Relaxed surfaces of TaWN2 (P-6m2)

Miller indices refer to the conventional cell with roughly a = 2.9 Å, c = 5.8 Å. A slab's termination, or an adsorbate's site, needn't be the most stable one. Unless it was free, the lattice is the bulk crystal's, which may come from another functional.

A (10-10) slab (12 N, 6 Ta and 6 W atoms), relaxed in r2SCAN with the first 8 atoms held:
24
Lattice="2.898 0 0 0 5.7561 0 0 0 28.2852" pbc="T T F"
Ta 0 0 12.469
W 0 2.878 12.469
N 1.449 1.459 13.306
N 1.449 4.298 13.306
Ta 1.449 0 14.979
W 1.449 2.878 14.979
N 0 1.459 15.816
N 0 4.298 15.816
Ta 0 0 7.405
W 0 2.878 7.621
N 1.449 1.449 8.291
N 1.449 4.307 8.291
Ta 1.449 0 9.924
W 1.449 2.878 9.952
N 0 1.461 10.802
N 0 4.296 10.802
Ta 0 0 17.492
W 0 2.878 17.507
N 1.449 1.457 18.299
N 1.449 4.299 18.299
Ta 1.449 0 20.047
W 1.449 2.878 19.978
N 0 1.492 20.663
N 0 4.264 20.663

A (10-11) slab (14 N, 7 Ta and 7 W atoms), relaxed in r2SCAN with the first 12 atoms held:
28
Lattice="2.898 0 0 1.449 6.2795 0 0 0 30.0531" pbc="T T F"
Ta 1.449 4.273 12.051
N 2.898 2.602 12.235
W 2.898 0.632 13.201
N 2.898 5.276 13.401
Ta 2.898 3.27 14.352
N 1.449 1.599 14.536
W 2.898 5.909 15.502
N 1.449 4.273 15.701
Ta 1.449 2.267 16.652
N 2.898 0.596 16.836
W 1.449 4.905 17.803
N 2.898 3.27 18.002
Ta 1.449 6.173 7.517
N 2.898 4.658 7.761
W 2.898 2.63 8.627
N 1.449 1.027 8.775
Ta 2.898 5.297 9.753
N 1.449 3.61 9.943
W 1.449 1.651 10.866
N 2.899 0.04 11.126
Ta 2.898 1.226 18.979
N 2.898 5.854 19.155
W 2.898 3.893 20.102
N 1.449 2.222 20.264
Ta 1.449 0.231 21.357
N 1.449 4.803 21.383
W 1.449 2.862 22.243
N 2.898 1.332 22.464

A (10-14) slab (18 N, 9 Ta and 9 W atoms), relaxed in r2SCAN with the first 16 atoms held:
36
Lattice="2.898 0 0 0 11.572 0 0 0 25.7362" pbc="T T F"
W 0 4.295 10.796
Ta 0 10.081 10.796
N 0 0.686 11.229
N 0 6.452 11.195
W 1.449 2.118 12.044
Ta 1.449 7.904 12.044
N 1.449 4.275 12.444
N 1.449 10.081 12.477
Ta 0 5.726 13.293
W 0 11.512 13.293
N 0 2.098 13.692
N 0 7.903 13.726
Ta 1.449 3.549 14.541
W 1.449 9.335 14.541
N 1.449 11.493 14.94
N 1.449 5.726 14.974
N 1.449 1.94 7.546
N 1.449 7.467 7.733
Ta 0 2.94 8.273
W 0 8.645 8.403
N 0 10.805 8.827
N 0 5.038 8.872
Ta 1.449 0.639 9.432
W 1.449 6.44 9.484
N 1.449 8.624 10.002
N 1.449 2.891 10.076
Ta 0 1.354 15.819
W 0 7.123 15.786
N 0 3.567 16.193
N 0 9.288 16.191
W 1.449 4.93 17.043
Ta 1.449 10.736 17.104
N 1.449 7.023 17.349
N 1.449 1.316 17.417
W 0 2.879 18.123
Ta 0 8.552 18.2

A (10-12) slab (14 N, 7 Ta and 7 W atoms), relaxed in r2SCAN with the first 12 atoms held:
28
Lattice="2.898 0 0 0 7.6373 0 0 0 26.5774" pbc="T T F"
N 1.449 7.028 11.233
N 0 3.238 11.259
Ta 0 1.039 11.561
W 1.449 4.858 11.561
N 0 5.378 13.125
N 1.449 1.589 13.15
W 0 3.209 13.453
Ta 1.449 7.027 13.453
N 1.449 3.729 15.016
N 0 7.577 15.042
W 1.449 1.559 15.344
Ta 0 5.378 15.344
N 1.449 2.824 7.552
N 0 6.63 7.578
Ta 0 4.328 7.789
W 1.449 0.477 7.863
N 0 1.059 9.355
N 1.449 4.914 9.383
Ta 1.449 2.718 9.639
W 0 6.527 9.642
N 0 2.042 16.924
N 1.449 5.922 16.918
Ta 1.449 3.71 17.244
W 0 7.525 17.248
N 1.449 0.338 18.726
N 0 4.159 18.791
W 1.449 5.849 19.022
Ta 0 2.048 19.14

A (20-21) slab (18 N, 9 Ta and 9 W atoms), relaxed in r2SCAN with the first 14 atoms held:
36
Lattice="2.898 0 0 1.449 11.7827 0 0 0 25.8366" pbc="T T F"
N 2.898 0.712 11.03
Ta 1.449 5.089 11.128
N 2.898 3.486 11.635
W 1.449 7.902 11.741
N 2.898 6.336 12.256
Ta 1.449 10.714 12.354
N 2.898 9.11 12.861
W 2.898 1.743 12.967
N 1.449 0.178 13.482
Ta 2.898 4.555 13.58
N 1.449 2.952 14.087
W 2.898 7.367 14.193
N 1.449 5.802 14.708
Ta 2.898 10.179 14.806
Ta 1.449 11.649 7.537
N 2.898 10.21 8.08
W 2.898 2.766 8.246
N 1.449 1.197 8.541
Ta 2.898 5.639 8.654
N 1.449 4.026 9.205
W 2.898 8.418 9.336
N 1.449 6.9 9.819
Ta 2.898 11.245 9.903
N 1.449 9.636 10.434
W 1.449 2.27 10.507
N 1.449 8.562 15.278
W 1.449 1.228 15.413
N 1.449 11.416 15.876
Ta 1.449 4.046 16.127
N 2.898 2.37 16.496
W 1.449 6.836 16.637
N 2.898 5.329 17.037
Ta 1.449 9.613 17.315
N 2.898 8.03 17.592
W 2.898 0.601 17.71
N 2.898 10.935 18.189

A (30-32) slab (26 N, 13 Ta and 13 W atoms), relaxed in r2SCAN with the first 20 atoms held:
52
Lattice="2.898 0 0 0 17.9831 0 0 0 25.7503" pbc="T T F"
N 0 0.467 11.07
N 1.449 9.421 11.06
Ta 1.449 4.827 11.467
W 0 13.818 11.467
N 0 3.193 11.863
N 1.449 12.222 11.874
W 1.449 7.591 12.27
Ta 0 16.582 12.27
N 0 5.994 12.677
N 1.449 14.948 12.666
W 0 1.363 13.073
Ta 1.449 10.354 13.073
N 0 8.72 13.469
N 1.449 17.749 13.48
Ta 0 4.126 13.877
W 1.449 13.118 13.877
N 1.449 2.492 14.273
N 0 11.521 14.284
W 0 6.89 14.68
Ta 1.449 15.882 14.68
Ta 0 17.844 7.527
N 1.449 16.373 7.974
Ta 1.449 11.659 8.332
W 0 2.706 8.432
N 1.449 1.12 8.62
N 0 10.178 8.759
Ta 0 5.542 9.032
W 1.449 14.495 9.093
N 1.449 3.894 9.475
N 0 12.935 9.457
W 0 8.279 9.893
Ta 1.449 17.282 9.86
N 1.449 6.732 10.279
N 0 15.627 10.277
W 1.449 2.057 10.656
Ta 0 11.058 10.656
N 0 14.235 15.043
N 1.449 5.271 15.05
W 1.449 0.673 15.471
Ta 0 9.666 15.573
N 1.449 7.963 15.832
N 0 17.039 15.833
W 0 12.416 16.278
Ta 1.449 3.426 16.384
N 0 1.726 16.632
N 1.449 10.885 16.569
W 1.449 6.145 16.943
Ta 0 15.137 17.144
N 0 4.651 17.344
N 1.449 13.538 17.315
W 0 17.873 17.729
N 1.449 16.398 18.107

A (30-34) slab (30 N, 15 Ta and 15 W atoms), relaxed in r2SCAN with the first 24 atoms held:
60
Lattice="2.898 0 0 0 19.9744 0 0 0 25.7682" pbc="T T F"
N 0 4.556 11.086
W 1.449 6.203 11.076
N 0 14.509 11.066
Ta 1.449 16.19 11.076
N 1.449 0.772 11.789
Ta 0 2.454 11.799
N 1.449 10.793 11.809
W 0 12.441 11.799
N 0 7.01 12.513
Ta 1.449 8.691 12.523
N 0 17.031 12.532
W 1.449 18.679 12.523
W 0 4.942 13.246
N 1.449 13.248 13.236
Ta 0 14.929 13.246
N 1.449 3.294 13.256
Ta 1.449 1.192 13.969
N 0 9.532 13.979
W 1.449 11.179 13.969
N 0 19.485 13.959
N 1.449 5.749 14.682
Ta 0 7.43 14.692
N 1.449 15.77 14.702
W 0 17.417 14.692
Ta 0 4.889 7.523
N 1.449 3.362 7.567
Ta 1.449 11.104 8.238
W 1.449 1.189 8.291
N 0 9.565 8.304
N 0 19.652 8.286
N 1.449 5.841 8.924
W 0 7.446 8.933
Ta 0 17.405 8.936
N 1.449 15.866 9.005
N 0 2.034 9.65
Ta 1.449 3.723 9.62
N 0 12.077 9.639
W 1.449 13.682 9.646
W 0 19.939 10.329
N 1.449 8.259 10.358
Ta 0 9.961 10.352
N 1.449 18.296 10.371
N 0 2.016 15.377
W 1.449 3.694 15.412
N 0 11.96 15.402
Ta 1.449 13.656 15.422
N 1.449 8.246 16.093
W 0 9.925 16.138
N 1.449 18.133 16.085
Ta 0 19.877 16.229
N 0 4.451 16.785
W 1.449 16.085 16.767
N 0 14.39 16.862
Ta 1.449 6.161 16.954
W 0 2.412 17.415
N 1.449 0.858 17.453
N 1.449 10.688 17.485
Ta 0 12.402 17.608
W 1.449 8.674 18.14
N 0 7.119 18.181

A (20-21) slab (18 N, 9 Ta and 9 W atoms), relaxed in r2SCAN with the first 14 atoms held:
36
Lattice="2.898 0 0 1.449 11.7827 0 0 0 25.8282" pbc="T T F"
N 2.898 3.486 11.022
W 1.449 7.902 11.128
N 2.898 6.336 11.643
Ta 1.449 10.714 11.741
N 2.898 9.11 12.248
W 2.898 1.743 12.354
N 1.449 0.178 12.869
Ta 2.898 4.555 12.967
N 1.449 2.952 13.474
W 2.898 7.367 13.58
N 1.449 5.802 14.095
Ta 2.898 10.179 14.193
N 1.449 8.576 14.7
W 1.449 1.208 14.806
W 2.898 2.775 7.654
Ta 2.898 5.616 8.03
N 1.449 1.345 8.081
N 1.449 4.019 8.618
W 2.898 8.409 8.86
N 1.449 6.862 9.187
Ta 2.898 11.264 9.204
N 1.449 9.691 9.794
W 1.449 2.279 9.938
N 2.898 0.733 10.436
Ta 1.449 5.1 10.491
N 1.449 11.425 15.296
Ta 1.449 4.039 15.406
N 2.898 2.416 15.883
W 1.449 6.83 16.07
N 2.898 5.204 16.555
Ta 1.449 9.624 16.701
N 2.898 8.027 17.02
W 2.898 0.659 17.234
N 2.898 10.946 17.611
Ta 2.898 3.423 17.82
N 1.449 1.857 18.17

A (30-32) slab (26 N, 13 Ta and 13 W atoms), relaxed in r2SCAN with the first 20 atoms held:
52
Lattice="2.898 0 0 0 17.9831 0 0 0 24.947" pbc="T T F"
Ta 1.449 4.827 10.663
W 0 13.818 10.663
N 0 3.193 11.06
N 1.449 12.222 11.07
W 1.449 7.591 11.467
Ta 0 16.582 11.467
N 0 5.994 11.874
N 1.449 14.948 11.863
W 0 1.363 12.27
Ta 1.449 10.354 12.27
N 0 8.72 12.666
N 1.449 17.749 12.677
Ta 0 4.126 13.073
W 1.449 13.118 13.073
N 1.449 2.492 13.469
N 0 11.521 13.48
W 0 6.89 13.877
Ta 1.449 15.882 13.877
N 1.449 5.293 14.284
N 0 14.247 14.273
Ta 1.449 11.612 7.526
W 0 2.715 7.663
N 1.449 1.253 7.975
N 0 10.145 7.97
Ta 0 5.545 8.237
W 1.449 14.466 8.453
N 0 12.867 8.606
N 1.449 3.889 8.7
Ta 1.449 17.29 8.964
W 0 8.264 9.106
N 1.449 6.729 9.479
N 0 15.684 9.461
W 1.449 2.056 9.891
Ta 0 11.054 9.862
N 0 0.486 10.286
N 1.449 9.411 10.28
W 1.449 0.679 14.667
Ta 0 9.671 14.663
N 1.449 8.014 15.036
N 0 17.045 15.034
W 0 12.403 15.52
Ta 1.449 3.44 15.578
N 0 1.74 15.832
N 1.449 10.756 15.888
W 1.449 6.198 16.284
Ta 0 15.143 16.35
N 1.449 13.525 16.546
N 0 4.661 16.568
W 0 17.884 16.927
Ta 1.449 8.914 17.039
N 0 7.322 17.292
N 1.449 16.408 17.31

A (20-23) slab (20 N, 10 Ta and 10 W atoms), relaxed in r2SCAN with the first 16 atoms held:
40
Lattice="2.898 0 0 1.449 13.7558 0 0 0 24.9751" pbc="T T F"
N 1.449 7.956 10.601
Ta 2.898 9.635 10.699
N 2.898 4.206 11.147
W 1.449 5.852 11.224
N 1.449 0.391 11.651
Ta 2.898 2.07 11.749
N 1.449 10.398 12.197
W 2.898 12.043 12.274
N 2.898 6.582 12.701
Ta 1.449 8.261 12.799
N 1.449 2.833 13.247
W 2.898 4.479 13.324
Ta 1.449 0.696 13.849
N 1.449 12.773 13.751
N 2.898 9.024 14.298
W 1.449 10.67 14.375
N 1.449 3.199 7.57
Ta 2.898 4.727 7.604
N 1.449 13.239 8.095
W 1.449 0.993 8.178
N 2.898 9.423 8.614
Ta 1.449 10.963 8.627
N 1.449 5.608 9.058
W 2.898 7.208 9.136
N 2.898 1.765 9.579
Ta 1.449 3.454 9.639
N 2.898 11.775 10.106
W 1.449 13.419 10.15
N 1.449 5.18 14.797
Ta 2.898 6.875 14.906
N 2.898 1.433 15.293
W 1.449 3.108 15.422
N 2.898 11.313 15.802
Ta 1.449 13.052 16.041
N 1.449 7.53 16.382
W 2.898 9.23 16.376
N 2.898 3.796 16.809
Ta 1.449 5.503 17.022
N 1.449 0.186 17.313
W 2.898 1.745 17.356

A (30-34) slab (30 N, 15 Ta and 15 W atoms), relaxed in r2SCAN with the first 20 atoms held:
60
Lattice="2.898 0 0 0 19.9744 0 0 0 25.045" pbc="T T F"
N 0 4.556 11.086
W 1.449 6.203 11.076
N 0 14.509 11.066
Ta 1.449 16.19 11.076
N 1.449 0.772 11.789
Ta 0 2.454 11.799
N 1.449 10.793 11.809
W 0 12.441 11.799
N 0 7.01 12.513
Ta 1.449 8.691 12.523
N 0 17.031 12.532
W 1.449 18.679 12.523
W 0 4.942 13.246
N 1.449 13.248 13.236
Ta 0 14.929 13.246
N 1.449 3.294 13.256
Ta 1.449 1.192 13.969
N 0 9.532 13.979
W 1.449 11.179 13.969
N 0 19.485 13.959
Ta 0 4.886 7.52
N 1.449 3.356 7.57
N 1.449 13.369 7.605
W 0 14.871 7.648
Ta 1.449 11.175 8.212
W 1.449 1.19 8.291
N 0 9.618 8.276
N 0 19.648 8.297
Ta 0 17.48 8.803
N 1.449 5.845 8.926
W 0 7.447 8.915
N 1.449 15.783 8.94
N 0 2.029 9.649
Ta 1.449 3.723 9.62
W 1.449 13.691 9.64
N 0 12.056 9.664
N 1.449 8.259 10.337
Ta 0 9.958 10.331
W 0 19.941 10.349
N 1.449 18.321 10.364
N 1.449 5.742 14.691
Ta 0 7.43 14.693
N 1.449 15.786 14.692
W 0 17.42 14.702
N 0 2.01 15.372
W 1.449 3.687 15.413
N 0 11.954 15.37
Ta 1.449 13.663 15.406
N 1.449 8.186 16.139
N 1.449 18.142 16.086
W 0 9.888 16.174
Ta 0 19.89 16.234
N 0 4.452 16.765
N 0 14.399 16.844
W 1.449 16.084 16.762
Ta 1.449 6.158 16.872
W 0 2.43 17.418
N 1.449 10.725 17.406
N 1.449 0.873 17.46
Ta 0 12.365 17.534

A (31-40) slab (30 N, 15 Ta and 15 W atoms), relaxed in r2SCAN with the first 24 atoms held:
60
Lattice="5.7561 0 0 0 10.4488 0 0 0 25.109" pbc="T T F"
N 1.459 9.645 10.698
N 4.298 9.645 10.698
Ta 0 3.617 10.93
W 2.878 3.617 10.93
N 1.459 2.009 11.394
N 4.298 2.009 11.394
Ta 0 6.43 11.626
W 2.878 6.43 11.626
N 1.459 4.823 12.09
N 4.298 4.823 12.09
Ta 0 9.243 12.322
W 2.878 9.243 12.322
N 1.459 7.636 12.787
N 4.298 7.636 12.787
Ta 0 1.608 13.019
W 2.878 1.608 13.019
N 1.459 0 13.483
N 4.298 0 13.483
Ta 0 4.421 13.715
W 2.878 4.421 13.715
N 1.459 2.813 14.179
N 4.298 2.813 14.179
Ta 0 7.234 14.411
W 2.878 7.234 14.411
Ta 0 10.424 7.516
W 2.878 10.433 7.662
N 1.472 8.986 8.001
N 4.284 8.986 8.001
Ta 0 2.822 8.099
W 2.878 2.789 8.307
N 1.46 1.237 8.638
N 4.296 1.237 8.638
Ta 0 5.593 8.843
W 2.878 5.558 9.017
N 1.44 4.001 9.335
N 4.316 4.001 9.335
Ta 0 8.445 9.442
W 2.878 8.419 9.502
N 1.466 6.844 9.991
N 4.29 6.844 9.991
Ta 0 0.814 10.211
W 2.878 0.809 10.252
N 1.467 5.612 14.832
N 4.289 5.612 14.832
Ta 0 10.09 15.179
W 2.878 10.07 15.158
N 1.45 8.468 15.59
N 4.307 8.468 15.59
W 2.878 2.366 15.8
Ta 0 2.38 15.863
N 1.501 0.847 16.149
N 4.255 0.847 16.149
W 2.878 5.127 16.461
Ta 0 5.142 16.56
N 1.504 3.597 16.811
N 4.252 3.597 16.811
W 2.878 7.8 17.041
Ta 0 7.862 17.166
N 1.47 6.376 17.48
N 4.286 6.376 17.48
